Relaxed structures from a DFT study of Nb on W's site at the 1/2⟨111⟩ edge dislocation in W (Im-3m)

They can include metastable forms and reference structures, such as a clean host or a free molecule. Learned potentials proposed many of the starting structures, and made any amorphous part.

The defect in the dipole's cell (NbW608), relaxed in PBEsol with the first 428 atoms held:
609
Lattice="39.8148 0 0 0.4843 31.2347 -2.5757 0 0 7.7272" pbc="T T T"
W 19.298 15.622 -1.289
W 0.711 15.689 -1.291
W 3.355 15.82 -1.294
W 16.659 15.759 -1.286
W 6.01 15.929 -1.294
W 14.012 15.882 -1.284
W 8.679 15.984 -1.291
W 11.351 15.967 -1.287
W 0.592 20.234 -1.29
W 3.272 20.339 -1.292
W 16.762 20.297 -1.286
W 5.967 20.417 -1.292
W 11.377 20.444 -1.288
W 14.076 20.389 -1.286
W 8.672 20.455 -1.29
W 0.388 24.712 -1.285
W 3.152 24.807 -1.289
W 16.925 24.777 -1.291
W 5.909 24.88 -1.291
W 8.663 24.918 -1.29
W 11.415 24.911 -1.289
W 14.168 24.861 -1.289
W 37.164 28.962 -1.287
W 40.011 29.091 -1.287
W 3.028 29.21 -1.289
W 17.08 29.177 -1.29
W 5.849 29.31 -1.29
W 14.257 29.289 -1.29
W 8.653 29.368 -1.291
W 11.45 29.361 -1.29
W 5.374 9.097 -0.057
W 7.901 9.272 -0.063
W 0.574 0.068 -0.001
W 17.627 0.074 -0.002
W 3.426 0.197 -0.001
W 14.772 0.211 -0.003
W 6.273 0.311 -0.003
W 11.928 0.324 0
W 9.102 0.365 -0.002
W 26.237 4.12 -0.001
W 29.012 4.095 0
W 31.789 4.123 0.001
W 23.455 4.192 0
W 34.573 4.195 0
W 20.657 4.295 0.002
W 37.372 4.295 -0.003
W 0.37 4.408 -0.006
W 17.84 4.415 0.005
W 3.21 4.536 -0.01
W 14.991 4.553 0.006
W 6.105 4.687 -0.01
W 12.079 4.715 -0.001
W 9.093 4.819 0
W 23.569 8.638 -0.002
W 26.292 8.576 -0.002
W 29.019 8.553 -0.001
W 31.748 8.574 0.001
W 34.474 8.634 0.002
W 20.855 8.729 0.001
W 37.193 8.722 -0.002
W 18.154 8.838 0.008
W 39.901 8.827 -0.008
W 2.76 8.949 -0.023
W 15.489 8.968 0.026
W 10.375 9.293 0.041
W 37.052 13.234 0.002
W 21.007 13.252 -0.003
W 18.364 13.384 -0.001
W 39.701 13.363 0
W 2.523 13.502 -0.004
W 15.731 13.528 0.002
W 5.157 13.643 -0.005
W 7.801 13.742 -0.004
W 13.098 13.666 0.002
W 10.452 13.753 0
W 39.592 17.923 -0.003
W 2.43 18.047 -0.005
W 5.097 18.148 -0.005
W 15.82 18.071 0.002
W 7.779 18.21 -0.003
W 10.468 18.217 0
W 13.151 18.166 0.002
W 39.41 22.452 0.003
W 2.308 22.552 -0.002
W 5.031 22.632 -0.004
W 15.933 22.578 -0.001
W 7.758 22.681 -0.003
W 10.486 22.687 -0.001
W 13.212 22.651 0
W 39.164 26.873 0.003
W 2.158 26.983 0
W 16.072 27.02 -0.002
W 4.952 27.076 -0.002
W 7.733 27.134 -0.003
W 10.508 27.145 -0.002
W 13.285 27.104 -0.001
W 21.919 31.124 0
W 36.119 31.087 -0.002
W 38.972 31.217 -0.001
W 12.895 9.13 0.063
W 7.845 6.914 1.249
W 25.276 1.925 1.288
W 28.078 1.872 1.288
W 30.875 1.887 1.288
W 22.458 2.027 1.288
W 33.685 1.962 1.288
W 36.509 2.071 1.286
W 19.623 2.152 1.289
W 39.346 2.193 1.285
W 2.385 2.325 1.284
W 16.77 2.29 1.288
W 13.895 2.44 1.286
W 5.261 2.468 1.286
W 8.141 2.579 1.282
W 11.014 2.568 1.288
W 28.098 6.325 1.287
W 30.85 6.332 1.288
W 22.591 6.436 1.289
W 25.346 6.362 1.287
W 33.605 6.383 1.288
W 19.829 6.534 1.292
W 36.365 6.465 1.286
W 17.058 6.646 1.3
W 39.13 6.564 1.281
W 2.091 6.674 1.271
W 4.908 6.789 1.259
W 14.248 6.765 1.31
W 11.331 6.902 1.325
W 25.418 10.831 1.284
W 28.12 10.79 1.286
W 30.826 10.796 1.288
W 33.528 10.847 1.29
W 22.728 10.913 1.284
W 36.219 10.936 1.29
W 20.054 11.022 1.287
W 38.894 11.047 1.287
W 17.401 11.149 1.293
W 1.731 11.175 1.279
W 4.355 11.326 1.27
W 14.775 11.3 1.302
W 6.958 11.479 1.267
W 9.565 11.543 1.288
W 12.173 11.461 1.306
W 38.766 15.598 1.287
W 1.592 15.734 1.284
W 17.539 15.714 1.289
W 14.896 15.844 1.292
W 4.239 15.86 1.281
W 12.24 15.945 1.29
W 6.899 15.955 1.283
W 9.57 15.986 1.287
W 1.483 20.271 1.284
W 4.169 20.369 1.283
W 6.868 20.435 1.285
W 12.278 20.431 1.289
W 14.973 20.361 1.29
W 9.574 20.457 1.287
W 1.309 24.746 1.289
W 4.072 24.835 1.286
W 15.086 24.836 1.286
W 6.828 24.898 1.285
W 9.58 24.921 1.286
W 12.332 24.899 1.287
W 38.115 29.006 1.289
W 1.141 29.131 1.288
W 18.025 29.135 1.285
W 3.97 29.246 1.286
W 6.786 29.336 1.285
W 12.383 29.343 1.285
W 15.196 29.255 1.286
W 9.586 29.374 1.285
W 3.644 8.994 2.544
W 6.228 9.16 2.504
W 8.746 9.3 2.54
W 18.579 0.028 2.575
W 1.525 0.112 2.575
W 4.377 0.238 2.574
W 15.724 0.166 2.573
W 7.218 0.338 2.571
W 12.874 0.291 2.574
W 10.042 0.362 2.574
W 27.163 4.106 2.575
W 29.937 4.099 2.576
W 32.716 4.143 2.576
W 24.384 4.164 2.575
W 35.505 4.226 2.575
W 21.591 4.258 2.577
W 38.308 4.331 2.572
W 1.313 4.449 2.568
W 18.781 4.373 2.579
W 15.946 4.505 2.583
W 4.167 4.583 2.566
W 7.089 4.737 2.574
W 13.058 4.661 2.581
W 10.076 4.81 2.566
W 24.476 8.614 2.573
W 27.2 8.563 2.574
W 29.928 8.555 2.576
W 32.656 8.59 2.577
W 21.758 8.696 2.575
W 35.381 8.661 2.577
W 19.052 8.8 2.581
W 38.098 8.755 2.572
W 0.982 8.865 2.564
W 16.375 8.921 2.593
W 13.754 9.07 2.625
W 11.222 9.255 2.642
W 35.28 13.158 2.579
W 19.244 13.339 2.574
W 37.936 13.276 2.577
W 0.766 13.408 2.574
W 16.608 13.479 2.577
W 3.401 13.55 2.571
W 13.976 13.623 2.578
W 6.037 13.683 2.571
W 11.336 13.732 2.577
W 8.685 13.758 2.573
W 0.66 17.966 2.572
W 16.705 18.033 2.577
W 3.317 18.084 2.57
W 14.043 18.138 2.578
W 5.99 18.174 2.571
W 8.675 18.219 2.573
W 11.364 18.205 2.576
W 0.498 22.487 2.577
W 16.838 22.548 2.574
W 3.215 22.581 2.572
W 14.12 22.63 2.576
W 5.939 22.653 2.572
W 8.667 22.688 2.573
W 11.395 22.68 2.575
W 40.102 26.911 2.577
W 3.09 27.016 2.574
W 17.005 26.986 2.572
W 5.88 27.1 2.573
W 8.658 27.144 2.573
W 11.433 27.137 2.574
W 14.212 27.08 2.574
W 37.07 31.13 2.574
W 20.015 31.216 2.575
W 3.022 6.712 3.841
W 5.87 6.835 3.829
W 5.223 11.382 3.842
W 7.826 11.514 3.846
W 26.212 1.9 3.864
W 29.01 1.869 3.864
W 31.81 1.906 3.864
W 23.399 1.989 3.863
W 34.625 1.996 3.863
W 20.57 2.109 3.864
W 37.454 2.111 3.861
W 0.48 2.236 3.86
W 17.724 2.243 3.864
W 3.342 2.372 3.86
W 14.856 2.39 3.862
W 6.223 2.512 3.862
W 11.973 2.532 3.86
W 9.099 2.584 3.859
W 26.263 6.345 3.862
W 29.015 6.322 3.863
W 31.768 6.345 3.864
W 23.51 6.408 3.863
W 34.524 6.407 3.863
W 20.75 6.499 3.866
W 37.286 6.497 3.86
W 0.238 6.599 3.854
W 17.984 6.607 3.872
W 15.193 6.724 3.884
W 8.96 6.919 3.85
W 12.319 6.864 3.899
W 26.318 10.813 3.861
W 29.022 10.786 3.862
W 31.728 10.808 3.864
W 23.624 10.882 3.859
W 34.427 10.874 3.866
W 20.943 10.983 3.861
W 37.113 10.971 3.865
W 18.283 11.105 3.866
W 39.78 11.088 3.86
W 2.609 11.222 3.852
W 15.648 11.246 3.874
W 13.041 11.413 3.883
W 10.437 11.53 3.874
W 39.646 15.643 3.862
W 18.419 15.668 3.863
W 2.473 15.778 3.858
W 15.778 15.802 3.867
W 5.124 15.897 3.857
W 13.127 15.916 3.867
W 7.788 15.974 3.86
W 10.46 15.981 3.864
W 39.518 20.195 3.863
W 2.377 20.306 3.859
W 15.868 20.331 3.865
W 5.068 20.395 3.859
W 7.77 20.447 3.861
W 13.178 20.412 3.865
W 10.476 20.453 3.863
W 39.28 24.678 3.868
W 2.231 24.778 3.863
W 16.005 24.808 3.861
W 4.99 24.859 3.861
W 7.746 24.911 3.861
W 10.498 24.919 3.862
W 13.25 24.882 3.862
W 39.063 29.049 3.864
W 18.971 29.092 3.86
W 2.086 29.171 3.863
W 16.137 29.217 3.861
W 4.91 29.28 3.861
W 13.319 29.319 3.861
W 7.72 29.356 3.861
W 10.518 29.371 3.861
W 16.676 0.12 5.149
W 5.325 0.277 5.149
W 13.822 0.253 5.149
W 8.161 0.356 5.148
W 36.438 4.259 5.149
W 39.246 4.369 5.146
W 2.259 4.491 5.142
W 5.133 4.634 5.141
W 11.078 4.768 5.137
W 25.384 8.593 5.149
W 39.001 8.79 5.146
W 1.873 8.905 5.135
W 4.513 9.043 5.108
W 7.064 9.223 5.073
W 20.125 13.295 5.148
W 1.645 13.455 5.149
W 4.278 13.598 5.146
W 6.918 13.717 5.147
W 38.711 17.879 5.149
W 1.544 18.008 5.147
W 4.206 18.118 5.146
W 6.884 18.195 5.147
W 4.122 22.608 5.147
W 6.848 22.669 5.148
W 17.939 26.949 5.147
W 6.806 27.119 5.148
W 9.583 27.148 5.149
W 15.141 27.052 5.149
W 39.438 0.025 5.15
W 2.475 0.155 5.151
W 10.984 0.347 5.151
W 25.311 4.14 5.151
W 28.088 4.098 5.151
W 30.863 4.108 5.152
W 22.524 4.224 5.152
W 33.644 4.167 5.151
W 19.72 4.334 5.154
W 16.896 4.459 5.158
W 14.028 4.606 5.156
W 8.095 4.783 5.159
W 28.11 8.556 5.15
W 30.838 8.562 5.152
W 33.565 8.611 5.153
W 22.663 8.666 5.15
W 36.287 8.69 5.151
W 19.952 8.763 5.154
W 17.263 8.878 5.163
W 14.616 9.017 5.187
W 12.057 9.2 5.225
W 9.556 9.3 5.156
W 36.167 13.195 5.154
W 38.819 13.319 5.152
W 17.486 13.431 5.151
W 14.854 13.577 5.154
W 12.218 13.703 5.154
W 9.568 13.762 5.15
W 17.589 17.992 5.153
W 14.932 18.106 5.154
W 9.572 18.221 5.15
W 12.259 18.189 5.153
W 1.403 22.52 5.151
W 15.027 22.606 5.151
W 9.577 22.69 5.15
W 12.304 22.668 5.151
W 38.225 26.834 5.155
W 1.223 26.947 5.152
W 4.022 27.047 5.15
W 12.358 27.123 5.15
W 35.168 31.045 5.15
W 20.968 31.17 5.151
W 38.021 31.173 5.15
W 27.145 1.883 6.44
W 29.943 1.875 6.44
W 32.746 1.932 6.439
W 24.338 1.955 6.439
W 35.567 2.032 6.438
W 21.515 2.067 6.44
W 18.675 2.197 6.44
W 38.399 2.151 6.436
W 1.431 2.28 6.436
W 15.814 2.339 6.439
W 4.301 2.42 6.437
W 12.933 2.49 6.436
W 7.182 2.55 6.436
W 10.057 2.582 6.439
W 27.181 6.332 6.438
W 29.933 6.325 6.439
W 24.428 6.383 6.439
W 32.686 6.362 6.44
W 35.444 6.435 6.438
W 21.671 6.467 6.441
W 38.208 6.53 6.435
W 1.163 6.636 6.426
W 18.907 6.569 6.446
W 3.961 6.749 6.413
W 6.849 6.882 6.393
W 27.219 10.799 6.437
W 29.924 10.788 6.439
W 32.629 10.825 6.441
W 21.835 10.947 6.436
W 24.52 10.855 6.435
W 35.324 10.903 6.442
W 38.005 11.008 6.439
W 0.849 11.131 6.433
W 19.167 11.063 6.44
W 16.523 11.196 6.447
W 3.483 11.273 6.424
W 6.089 11.435 6.417
W 8.694 11.537 6.429
W 37.886 15.553 6.44
W 16.128 6.685 6.456
W 13.293 6.811 6.466
W 10.273 6.922 6.451
W 13.906 11.357 6.457
W 11.304 11.501 6.455
W 27.299 19.741 -1.301
W 29.908 19.701 -1.281
W 32.517 19.795 -1.268
W 24.698 19.892 -1.304
W 22.079 20.049 -1.296
W 35.12 19.964 -1.275
W 37.75 20.11 -1.284
W 19.432 20.181 -1.29
W 25.296 24.436 -1.316
W 28.274 24.366 -1.272
W 34.626 24.49 -1.264
W 22.466 24.558 -1.306
W 37.431 24.606 -1.277
W 19.688 24.673 -1.296
W 28.533 28.666 -1.289
W 31.409 28.689 -1.285
W 25.653 28.763 -1.285
W 34.29 28.817 -1.287
W 22.775 28.908 -1.289
W 19.918 29.048 -1.291
W 31.721 24.353 -1.242
W 26.556 22.054 -0.068
W 29.023 13.022 -0.001
W 31.712 13.046 0.002
W 23.664 13.138 -0.004
W 26.337 13.056 -0.003
W 34.39 13.122 0.003
W 26.383 17.545 -0.005
W 29.032 17.478 0.001
W 31.682 17.518 0.004
W 34.322 17.637 0.003
W 23.746 17.671 -0.004
W 21.113 17.814 -0.001
W 36.954 17.784 0.001
W 18.473 17.949 0.001
W 29.067 21.954 -0.017
W 23.988 22.23 -0.033
W 34.094 22.192 0.043
W 36.727 22.335 0.015
W 21.338 22.365 -0.013
W 18.645 22.48 -0.004
W 27.491 26.498 0.013
W 30.485 26.457 -0.005
W 24.556 26.644 -0.008
W 33.452 26.599 0.008
W 36.332 26.749 0.007
W 21.695 26.786 -0.008
W 18.874 26.91 -0.005
W 27.609 30.901 -0.001
W 30.435 30.886 0.001
W 24.769 30.996 0.001
W 33.269 30.963 0.001
W 31.553 22.005 0.073
W 25.47 15.329 1.283
W 28.135 15.264 1.286
W 30.808 15.265 1.29
W 33.474 15.342 1.292
W 22.819 15.443 1.283
W 36.125 15.462 1.291
W 20.178 15.577 1.286
W 28.168 19.717 1.274
W 30.781 19.718 1.298
W 25.562 19.835 1.271
W 33.383 19.849 1.306
W 22.954 20 1.277
W 35.993 20.016 1.298
W 20.316 20.139 1.284
W 38.633 20.153 1.29
W 17.654 20.26 1.289
W 29.51 24.343 1.3
W 26.257 24.394 1.252
W 32.707 24.398 1.323
W 23.397 24.521 1.266
W 35.569 24.529 1.308
W 20.61 24.636 1.278
W 38.356 24.643 1.295
W 17.846 24.744 1.283
W 26.613 28.725 1.293
W 29.491 28.664 1.29
W 32.367 28.725 1.289
W 23.732 28.86 1.287
W 35.249 28.866 1.289
W 20.867 29.002 1.285
W 27.389 22.006 2.492
W 24.852 22.18 2.529
W 27.232 13.038 2.573
W 29.92 13.024 2.576
W 24.553 13.106 2.572
W 32.607 13.066 2.578
W 21.891 13.212 2.572
W 27.262 17.512 2.572
W 29.913 17.483 2.578
W 24.623 17.623 2.571
W 32.563 17.552 2.579
W 35.2 17.686 2.578
W 21.991 17.766 2.573
W 37.833 17.832 2.575
W 19.354 17.905 2.576
W 29.878 21.942 2.583
W 32.389 22.066 2.644
W 34.961 22.243 2.608
W 22.226 22.323 2.559
W 19.546 22.443 2.569
W 37.617 22.377 2.586
W 28.501 26.457 2.589
W 31.487 26.496 2.574
W 25.521 26.595 2.568
W 22.643 26.742 2.567
W 34.419 26.652 2.583
W 37.28 26.792 2.582
W 19.812 26.87 2.57
W 28.552 30.885 2.577
W 31.378 30.903 2.578
W 25.717 30.957 2.576
W 34.217 31.001 2.576
W 22.868 31.08 2.577
W 26.433 19.789 3.845
W 23.826 19.945 3.849
W 27.24 24.37 3.814
W 24.339 24.483 3.839
W 26.357 15.3 3.859
W 29.026 15.256 3.863
W 31.698 15.285 3.866
W 23.701 15.402 3.859
W 34.359 15.378 3.868
W 21.058 15.532 3.861
W 37.006 15.507 3.866
W 29.04 19.698 3.856
W 31.648 19.752 3.878
W 34.249 19.907 3.88
W 21.199 20.096 3.858
W 36.87 20.064 3.87
W 18.544 20.221 3.863
W 30.706 24.32 3.895
W 33.676 24.447 3.891
W 21.536 24.597 3.851
W 36.502 24.568 3.879
W 18.766 24.709 3.858
W 27.573 28.687 3.865
W 30.45 28.665 3.869
W 24.691 28.811 3.864
W 33.329 28.769 3.865
W 36.207 28.914 3.865
W 21.82 28.955 3.862
W 28.127 13.027 5.15
W 25.445 13.079 5.148
W 22.777 13.174 5.147
W 28.147 17.49 5.149
W 25.501 17.578 5.146
W 22.869 17.719 5.148
Nb 28.247 21.994 5.093
W 25.708 22.118 5.087
W 23.116 22.277 5.127
W 20.444 22.405 5.143
W 17.743 22.514 5.149
W 26.496 26.547 5.149
W 23.596 26.695 5.143
W 20.752 26.829 5.145
W 30.816 13.031 5.152
W 33.499 13.092 5.154
W 30.799 17.494 5.154
W 33.443 17.593 5.154
W 36.076 17.736 5.153
W 20.234 17.86 5.151
W 30.726 21.945 5.201
W 33.233 22.135 5.209
W 35.842 22.291 5.174
W 38.512 22.415 5.158
W 29.492 26.431 5.154
W 32.476 26.545 5.158
W 35.379 26.703 5.16
W 26.664 30.924 5.151
W 29.493 30.879 5.152
W 32.322 30.929 5.153
W 23.819 31.036 5.153
W 27.246 15.278 6.436
W 29.917 15.257 6.44
W 32.587 15.309 6.443
W 24.585 15.365 6.435
W 35.242 15.419 6.443
W 21.938 15.486 6.436
